Relaxed surfaces of FeGa5 (I4/mcm)

Miller indices refer to the conventional cell with roughly a = 6.3 Å, c = 9.7 Å. A slab's termination, or an adsorbate's site, needn't be the most stable one. Unless it was free, the lattice is the bulk crystal's, which may come from another functional.

A (110) slab (6 Fe and 30 Ga atoms, net moment 10.2 μB), relaxed in r2SCAN with the first 12 atoms held:
36
Lattice="6.547 0 0 -0.4046 6.5345 0 0 0 26.2266" pbc="T T F"
Ga 4.933 0.314 11.554
Ga 4.685 2.953 11.554
Ga 0.009 4.943 11.554
Ga 2.658 4.859 11.554
Ga 2.549 0.681 12.92
Ga 0.522 2.587 12.92
Ga 0 0 13.796
Fe 4.809 1.634 13.796
Ga 3.071 3.267 13.796
Fe 1.333 4.901 13.796
Ga 5.621 3.948 14.673
Ga 3.593 5.854 14.673
Ga 6.174 1.55 7.107
Ga 3.445 1.717 7.107
Ga 1.501 3.544 7.107
Ga 1.166 6.258 7.107
Ga 5.563 4.002 8.286
Ga 3.651 5.799 8.286
Fe 4.809 1.634 9.324
Fe 1.333 4.901 9.324
Ga 0.047 0.05 9.414
Ga 3.024 3.217 9.414
Ga 2.622 0.613 10.094
Ga 0.449 2.655 10.094
Ga 6.147 1.583 16.034
Ga 3.471 1.684 16.034
Ga 1.467 3.568 16.034
Ga 1.2 6.233 16.034
Ga 5.55 4.014 17.444
Ga 3.663 5.788 17.444
Fe 4.809 1.634 18.164
Fe 1.333 4.901 18.164
Ga 0.015 0.016 18.416
Ga 3.056 3.251 18.416
Ga 2.596 0.637 18.964
Ga 0.475 2.63 18.964

A (110) slab (6 Fe and 30 Ga atoms, net moment 10.3 μB), relaxed in r2SCAN:
36
Lattice="6.547 0 0 -0.4046 6.5345 0 0 0 27.5922" pbc="T T F"
Ga 5.9 1.121 7.176
Ga 0.761 5.953 7.177
Ga 3.245 0.69 7.734
Ga 0.495 3.273 7.737
Ga 2.968 3.153 9.223
Fe 4.764 1.59 9.381
Fe 1.296 4.848 9.382
Ga 6.103 6.489 9.573
Ga 5.618 3.855 10
Ga 3.503 5.843 9.998
Ga 3.436 1.655 11.535
Ga 1.443 3.528 11.535
Ga 6.103 1.613 11.574
Ga 1.236 6.188 11.575
Ga 5.605 3.94 12.874
Ga 3.59 5.835 12.872
Fe 4.804 1.618 13.764
Ga 3.063 3.255 13.764
Fe 1.321 4.891 13.763
Ga 6.134 6.522 13.764
Ga 2.535 0.675 14.655
Ga 0.52 2.569 14.654
Ga 4.889 0.322 15.952
Ga 4.683 2.982 15.992
Ga 0.022 4.896 15.953
Ga 2.689 4.854 15.992
Ga 2.622 0.666 17.529
Ga 0.507 2.655 17.527
Ga 0.022 0.02 17.955
Fe 4.83 1.661 18.145
Fe 1.361 4.919 18.146
Ga 3.158 3.356 18.304
Ga 5.63 3.237 19.79
Ga 2.88 5.819 19.793
Ga 5.364 0.556 20.351
Ga 0.225 5.389 20.351

A (100) slab (8 Fe and 40 Ga atoms, net moment 12.8 μB), relaxed in r2SCAN:
48
Lattice="6.3414 0 0 0 9.5407 0 0 0 25.5834" pbc="T T F"
Ga 1.941 2.127 6.79
Ga 4.4 2.643 6.79
Ga 4.4 6.897 6.79
Ga 1.941 7.414 6.79
Ga 0.158 0 7.828
Ga 6.183 4.77 7.828
Fe 0 2.385 8.084
Fe 0 7.156 8.084
Ga 4.152 1.327 9.066
Ga 2.189 3.444 9.066
Ga 2.189 6.097 9.066
Ga 4.152 8.214 9.066
Ga 0.989 1.373 10.185
Ga 5.353 3.398 10.185
Ga 5.353 6.143 10.185
Ga 0.989 8.168 10.185
Ga 3.138 0 11.231
Fe 3.171 2.385 11.242
Ga 3.204 4.77 11.231
Fe 3.171 7.156 11.242
Ga 5.375 1.398 12.142
Ga 0.966 3.373 12.142
Ga 0.966 6.168 12.142
Ga 5.375 8.143 12.142
Ga 2.204 1.398 13.442
Ga 4.137 3.373 13.442
Ga 4.137 6.168 13.442
Ga 2.204 8.143 13.442
Fe 0 2.385 14.341
Fe 0 7.156 14.341
Ga 6.308 0 14.352
Ga 0.033 4.77 14.352
Ga 4.16 1.373 15.398
Ga 2.182 3.398 15.398
Ga 2.182 6.143 15.398
Ga 4.16 8.168 15.398
Ga 0.982 1.327 16.517
Ga 5.36 3.444 16.517
Ga 5.36 6.097 16.517
Ga 0.982 8.214 16.517
Fe 3.171 2.385 17.499
Fe 3.171 7.156 17.499
Ga 3.329 0 17.756
Ga 3.013 4.77 17.756
Ga 5.112 2.127 18.793
Ga 1.23 2.643 18.793
Ga 1.23 6.897 18.793
Ga 5.112 7.414 18.793

A (112) slab (16 Fe and 80 Ga atoms, net moment 24.9 μB), relaxed in r2SCAN with the first 32 atoms held:
96
Lattice="11.1036 0 0 3.3831 10.5757 0 0 0 27.209" pbc="T T F"
Ga 11.347 3.469 11.929
Ga 7.487 8.756 11.929
Fe 10.318 1.077 11.971
Ga 1.806 1.329 12.013
Fe 2.836 3.721 11.971
Fe 6.457 6.365 11.971
Ga 9.049 6.617 12.013
Fe 10.079 9.009 11.971
Ga 6.071 0.775 12.924
Ga 8.277 2.385 12.924
Ga 2.211 6.063 12.924
Ga 4.417 7.673 12.924
Ga 4.719 4.943 13.29
Ga 11.963 10.231 13.29
Ga 3.86 2.317 13.604
Ga 7.482 4.961 13.604
Ga 11.104 7.605 13.604
Ga 3.622 10.249 13.604
Ga 10.244 4.979 13.919
Ga 6.384 10.267 13.919
Ga 10.547 2.249 14.285
Ga 1.649 3.859 14.285
Ga 6.687 7.537 14.285
Ga 8.893 9.147 14.285
Fe 4.885 0.913 15.238
Ga 5.915 3.305 15.196
Fe 8.507 3.557 15.238
Fe 12.128 6.201 15.238
Ga 13.158 8.593 15.196
Fe 4.646 8.845 15.238
Ga 7.477 1.166 15.28
Ga 3.616 6.454 15.28
Ga 9.259 2.144 7.681
Ga 2.142 5.054 7.681
Ga 10.089 5.192 7.68
Ga 5.407 7.433 7.672
Ga 9.381 10.334 7.672
Ga 6.237 10.469 7.677
Ga 4.137 3.51 7.841
Ga 6.289 5.066 7.822
Ga 11.367 8.774 7.822
Ga 13.505 10.349 7.841
Ga 6.547 2.444 8.398
Ga 2.682 7.728 8.398
Fe 4.54 1.222 8.742
Fe 4.458 9.268 8.742
Fe 8.323 3.986 8.753
Fe 11.776 6.507 8.753
Ga 0.477 1.011 9.634
Ga 2.514 2.498 9.634
Ga 7.715 6.305 9.633
Ga 9.753 7.793 9.633
Ga 10.181 5.066 10.208
Ga 6.322 10.352 10.207
Ga 9.292 2.484 10.341
Ga 1.808 5.126 10.341
Ga 5.425 7.768 10.339
Ga 9.057 10.42 10.339
Ga 4.616 5.082 10.616
Ga 11.861 10.371 10.616
Ga 4.863 2.424 10.931
Ga 7.077 4.041 10.936
Ga 12.103 7.71 10.936
Ga 3.215 9.326 10.931
Ga 0.633 0.578 16.19
Ga 2.878 2.217 16.19
Ga 7.949 5.9 16.186
Ga 10.067 7.446 16.186
Ga 6.535 10.061 16.602
Ga 10.403 4.763 16.669
Ga 9.558 2.135 16.834
Ga 2.059 4.766 16.834
Ga 5.785 7.485 16.827
Ga 9.216 9.99 16.827
Ga 4.807 4.813 17.055
Ga 12.059 10.107 17.055
Ga 7.356 3.676 17.457
Ga 12.366 7.334 17.457
Ga 5.038 1.993 17.76
Ga 3.571 9.029 17.76
Ga 7.919 8.165 18.383
Fe 10.574 0.742 18.507
Ga 2.062 0.978 18.494
Fe 3.076 3.374 18.507
Fe 6.709 5.953 18.461
Fe 10.395 8.643 18.461
Ga 11.62 3.095 18.592
Ga 9.437 6.085 18.933
Ga 6.722 0.482 19.128
Ga 4.497 6.965 19.128
Ga 8.816 2.097 19.559
Ga 2.321 5.462 19.559
Ga 5.067 4.298 19.661
Ga 12.471 9.703 19.661
Ga 7.789 4.329 19.988
Ga 11.612 7.12 19.988

A (001) slab (12 Fe and 60 Ga atoms, net moment 19.3 μB), relaxed in r2SCAN:
72
Lattice="6.3414 0 0 0 12.6829 0 0 0 28.451" pbc="T T F"
Ga 4.568 9.787 6.715
Ga 2.167 9.973 7.253
Ga 0.12 11.415 7.48
Ga 5.176 7.941 8.284
Ga 2.097 1.011 8.505
Ga 5.143 2.188 8.483
Ga 1.041 4.249 8.51
Ga 4.234 5.152 8.543
Ga 1.934 7.352 8.529
Ga 3.99 11.828 8.457
Fe 6.179 0.096 9.432
Fe 3.065 3.159 9.479
Fe 6.308 6.24 9.524
Fe 3.178 9.378 9.463
Ga 1.681 11.26 9.89
Ga 5.323 10.451 10.277
Ga 4.054 0.951 10.543
Ga 0.872 2.191 10.455
Ga 2.191 5.405 10.547
Ga 0.798 8.613 10.518
Ga 5.396 4.063 10.635
Ga 4.061 7.273 10.554
Ga 3.147 9.608 11.825
Ga 0.025 12.641 11.791
Ga 3.083 3.184 11.854
Ga 6.288 6.336 11.899
Ga 4.034 0.885 13.178
Ga 0.897 2.196 13.231
Ga 4.102 7.339 13.238
Ga 0.922 8.55 13.224
Ga 5.331 10.49 13.227
Ga 2.14 11.698 13.245
Ga 5.261 4.185 13.329
Ga 2.143 5.374 13.263
Fe 3.075 3.171 14.226
Fe 3.123 9.512 14.226
Fe 6.283 12.665 14.162
Fe 6.283 6.36 14.289
Ga 5.261 2.157 15.122
Ga 2.143 0.968 15.188
Ga 0.897 4.145 15.22
Ga 2.14 7.326 15.206
Ga 5.331 8.535 15.224
Ga 0.922 10.474 15.227
Ga 4.102 11.685 15.213
Ga 4.034 5.457 15.273
Ga 6.288 0.005 16.552
Ga 3.083 3.157 16.597
Ga 3.147 9.417 16.626
Ga 0.025 6.383 16.66
Ga 5.396 2.278 17.817
Ga 2.191 0.936 17.904
Ga 4.054 5.39 17.908
Ga 0.798 10.411 17.933
Ga 4.061 11.751 17.897
Ga 0.872 4.151 17.996
Ga 5.323 8.573 18.174
Ga 1.681 7.764 18.561
Fe 6.308 0.101 18.927
Fe 3.065 3.183 18.972
Fe 6.179 6.245 19.019
Fe 3.178 9.646 18.989
Ga 4.234 1.19 19.908
Ga 1.041 2.093 19.941
Ga 2.097 5.331 19.946
Ga 1.934 11.672 19.922
Ga 5.143 4.153 19.968
Ga 3.99 7.196 19.994
Ga 5.176 11.083 20.167
Ga 0.12 7.609 20.971
Ga 2.167 9.051 21.198
Ga 4.568 9.237 21.736

A (211) slab (16 Fe and 80 Ga atoms, net moment 27.3 μB), relaxed in r2SCAN:
96
Lattice="11.1036 0 0 3.1445 12.7108 0 0 0 25.0137" pbc="T T F"
Ga 5.218 8.732 7.168
Ga 4.372 5.077 7.644
Fe 6.302 6.624 7.863
Ga 11.904 8.103 7.893
Fe 4.579 0.262 7.996
Ga 10.512 1.843 7.959
Ga 6.082 11.093 7.973
Ga 8.833 6.768 8.09
Ga 6.672 1.388 8.211
Ga 4.193 2.688 8.321
Ga 7.21 4.409 8.374
Ga 1.96 5.863 8.369
Ga 3.044 9.532 8.407
Ga 8.984 10.984 8.407
Ga 3.577 12.177 8.474
Ga 1.509 3.264 8.553
Ga 10.009 4.418 8.838
Ga 7.357 8.778 8.771
Ga 11.607 10.571 8.772
Fe 8.479 2.532 9.195
Fe 9.866 8.824 9.175
Ga 2.592 0.826 9.343
Ga 4.276 7.23 9.267
Ga 9.133 0.31 9.659
Ga 10.85 6.78 9.965
Ga 6.511 6.37 10.361
Ga 4.927 0.008 10.453
Fe 11.955 4.758 10.528
Ga 3.427 4.868 10.507
Fe 13.443 11.073 10.451
Ga 4.986 11.223 10.647
Ga 10.249 2.78 10.909
Ga 11.751 9.155 10.966
Ga 7.068 1.463 11.056
Ga 7.698 3.997 11.098
Ga 9.171 10.306 11.13
Ga 8.605 7.729 11.183
Ga 3.365 9.045 11.166
Ga 1.806 2.713 11.306
Ga 4.563 2.539 11.382
Ga 6.134 8.943 11.44
Ga 0.248 0.405 11.575
Ga 1.923 6.74 11.642
Fe 4.439 7.032 11.837
Fe 2.818 0.649 11.917
Ga 11.396 11.747 11.901
Ga 9.883 5.352 12.001
Ga 5.409 4.964 12.433
Ga 7.029 11.359 12.581
Ga 13.658 10.971 13.013
Fe 6.475 2.963 13.096
Ga 12.145 4.576 13.113
Fe 7.999 9.291 13.176
Ga 9.045 3.207 13.439
Ga 10.514 9.583 13.371
Ga 4.729 1.072 13.632
Ga 6.303 7.38 13.574
Ga 7.487 0.898 13.708
Ga 9.073 7.278 13.847
Ga 3.832 8.593 13.83
Ga 3.266 6.017 13.884
Ga 4.739 12.325 13.916
Ga 2.224 2.149 13.957
Ga 11.79 7.167 14.047
Ga 10.148 0.832 14.105
Ga 7.452 5.099 14.367
Ga 9.01 11.455 14.507
Fe 11.586 11.565 14.486
Ga 4.366 3.603 14.561
Fe 10.098 5.249 14.563
Ga 5.926 9.953 14.653
Ga 12.691 9.542 15.049
Ga 11.264 3.302 15.354
Ga 6.701 2.786 15.67
Ga 8.162 9.093 15.747
Fe 0.813 1.08 15.819
Fe 2.572 7.499 15.839
Ga 11.934 5.751 16.242
Ga 5.081 7.544 16.243
Ga 13.532 11.905 16.176
Ga 7.784 0.347 16.46
Ga 8.861 4.145 16.539
Ga 3.454 5.338 16.607
Ga 9.393 6.791 16.607
Ga 10.477 10.459 16.645
Ga 5.227 11.914 16.64
Ga 5.1 0.923 16.692
Ga 2.621 2.223 16.803
Ga 3.604 9.555 16.924
Fe 4.714 3.35 17.018
Ga 6.355 5.23 17.041
Ga 9.885 1.769 17.055
Ga 11.637 8.219 17.12
Fe 6.136 9.699 17.151
Ga 8.065 11.246 17.37
Ga 7.219 7.59 17.846

A (310) slab (12 Fe and 60 Ga atoms, net moment 20.1 μB), relaxed in r2SCAN with the first 28 atoms held:
72
Lattice="9.5407 0 0 -4.7703 10.0267 0 0 0 26.172" pbc="T T F"
Ga -1.391 8.24 10.908
Ga 1.391 8.24 10.908
Ga 3.379 1.613 11.081
Ga 6.162 1.613 11.081
Ga 0 4.011 11.299
Fe 2.385 4.011 11.299
Ga 4.77 4.011 11.299
Fe 7.156 4.011 11.299
Ga 3.379 6.408 11.518
Ga 6.162 6.408 11.518
Ga -3.379 9.808 11.691
Ga 3.379 9.808 11.691
Ga 1.391 2.224 12.913
Ga 8.149 2.224 12.913
Ga -1.391 5.624 13.086
Ga 1.391 5.624 13.086
Fe -2.385 8.021 13.305
Ga 0 8.021 13.305
Fe 2.385 8.021 13.305
Ga 4.77 8.021 13.305
Ga 3.379 0.392 13.524
Ga 6.162 0.392 13.524
Ga 3.379 3.792 13.697
Ga 6.162 3.792 13.697
Ga 3.379 6.235 14.918
Ga 6.162 6.235 14.918
Ga -3.379 9.635 15.091
Ga 3.379 9.635 15.091
Ga 7.135 3.78 6.563
Ga 0.021 5.922 7.14
Ga 4.814 5.961 7.155
Fe 2.413 6.185 7.442
Fe -2.353 6.001 7.467
Ga 6.304 1.575 7.566
Ga 1.477 8.51 7.616
Ga -1.314 8.287 7.714
Ga 3.619 1.832 7.978
Ga 3.369 4.274 8.748
Ga 6.168 4.324 9.015
Ga -3.471 7.714 8.952
Ga 3.46 7.736 9.077
Fe 2.422 0.002 9.313
Ga 0.011 0.062 9.255
Fe 7.167 0.043 9.362
Ga 1.384 2.41 9.437
Ga 8.133 2.43 9.428
Ga 0.034 9.982 9.385
Ga -1.301 5.803 9.706
Ga 1.401 5.762 9.675
Ga 4.767 1.959 15.243
Ga -0.002 2.052 15.215
Fe 2.394 1.981 15.307
Fe 7.141 1.978 15.311
Ga -1.353 4.384 15.539
Ga 1.343 4.39 15.533
Ga -1.369 7.785 15.661
Ga 1.365 7.784 15.661
Ga 3.449 0.2 16.936
Ga 6.087 0.203 16.937
Ga 3.457 3.711 16.948
Ga 6.07 3.713 16.953
Fe -2.368 5.95 17.225
Fe 2.357 5.948 17.226
Ga 4.765 6.243 17.378
Ga -0.005 6.276 17.499
Ga 1.418 1.776 17.628
Ga 8.122 1.783 17.627
Ga 4.76 9.57 17.695
Ga -2.663 8.211 17.992
Ga 2.64 8.21 18.003
Ga -1.333 4.164 18.555
Ga 1.318 4.161 18.553
